Relaxed crystal structures

BaCu4S3 (Cmcm), relaxed in r2SCAN:
{"group": "Cmcm", "cell": {"a": 4.04, "b": 14.13, "c": 10.15}, "sites": [["Ba", "4c", 0, 0.238, 0.25], ["Cu", "4a", 0, 0, 0], ["Cu", "4c", 0, 0.9726, 0.25], ["Cu", "8f", 0, 0.6083, 0.034], ["S", "4c", 0, 0.5587, 0.25], ["S", "8f", 0, 0.8529, 0.064]]}

BaCu4Te3 (Cmcm), relaxed in r2SCAN:
{"group": "Cmcm", "cell": {"a": 4.436, "b": 15.67, "c": 11.036}, "sites": [["Ba", "4c", 0, 0.2254, 0.25], ["Cu", "4a", 0, 0, 0], ["Cu", "4c", 0, 0.9598, 0.25], ["Cu", "8f", 0, 0.5875, 0.0227], ["Te", "4c", 0, 0.5474, 0.25], ["Te", "8f", 0, 0.847, 0.0618]]}

BaAgCu3S3 (Cmcm), relaxed in r2SCAN:
{"group": "Cmcm", "cell": {"a": 3.992, "b": 15.091, "c": 10.065}, "sites": [["Ba", "4c", 0, 0.2356, 0.25], ["Ag", "4a", 0, 0, 0], ["Cu", "4c", 0, 0.9608, 0.25], ["Cu", "8f", 0, 0.6194, 0.0382], ["S", "4c", 0, 0.5573, 0.25], ["S", "8f", 0, 0.845, 0.066]]}

BaAg3CuS3 (Cmcm), relaxed in r2SCAN:
{"group": "Cmcm", "cell": {"a": 4.446, "b": 13.316, "c": 11.605}, "sites": [["Ba", "4c", 0, 0.2603, 0.25], ["Cu", "4a", 0, 0, 0], ["Ag", "4c", 0, 0.9887, 0.25], ["Ag", "8f", 0, 0.6165, 0.0332], ["S", "4c", 0, 0.5877, 0.25], ["S", "8f", 0, 0.8517, 0.0755]]}

BaAg2Cu2S3 (Cmcm), relaxed in r2SCAN:
{"group": "Cmcm", "cell": {"a": 4.354, "b": 12.717, "c": 11.534}, "sites": [["Ba", "4c", 0, 0.2486, 0.25], ["Cu", "4a", 0, 0, 0], ["Cu", "4c", 0, 0.9715, 0.25], ["Ag", "8f", 0, 0.6203, 0.0391], ["S", "4c", 0, 0.5565, 0.25], ["S", "8f", 0, 0.85, 0.0855]]}

BaAgCu3Se3 (Cmcm), relaxed in r2SCAN:
{"group": "Cmcm", "cell": {"a": 4.296, "b": 14.779, "c": 10.884}, "sites": [["Ba", "4c", 0, 0.2445, 0.25], ["Cu", "4a", 0, 0, 0], ["Ag", "4c", 0, 0.9713, 0.25], ["Cu", "8f", 0, 0.5983, 0.0287], ["Se", "4c", 0, 0.5794, 0.25], ["Se", "8f", 0, 0.8492, 0.0546]]}

Li2BaAgCuSe3 (Cmcm), relaxed in r2SCAN:
{"group": "Cmcm", "cell": {"a": 4.555, "b": 13.92, "c": 11.525}, "sites": [["Ba", "4c", 0, 0.2592, 0.25], ["Cu", "4a", 0, 0, 0], ["Ag", "4c", 0, 0.9876, 0.25], ["Li", "8f", 0, 0.6406, 0.0405], ["Se", "4c", 0, 0.5898, 0.25], ["Se", "8f", 0, 0.8476, 0.0661]]}

BaCu4Se3 (Cmcm), relaxed in r2SCAN:
{"group": "Cmcm", "cell": {"a": 4.224, "b": 14.599, "c": 10.471}, "sites": [["Ba", "4c", 0, 0.231, 0.25], ["Cu", "4a", 0, 0, 0], ["Cu", "4c", 0, 0.9663, 0.25], ["Cu", "8f", 0, 0.6013, 0.0297], ["Se", "4c", 0, 0.5534, 0.25], ["Se", "8f", 0, 0.8488, 0.0641]]}

BaCu4Se3 (Cmcm), relaxed in PBEsol:
{"group": "Cmcm", "cell": {"a": 4.191, "b": 14.266, "c": 10.301}, "sites": [["Ba", "4c", 0, 0.2284, 0.25], ["Cu", "4a", 0, 0, 0], ["Cu", "4c", 0, 0.9618, 0.25], ["Cu", "8f", 0, 0.6028, 0.0288], ["Se", "4c", 0, 0.5495, 0.25], ["Se", "8f", 0, 0.8449, 0.0636]]}
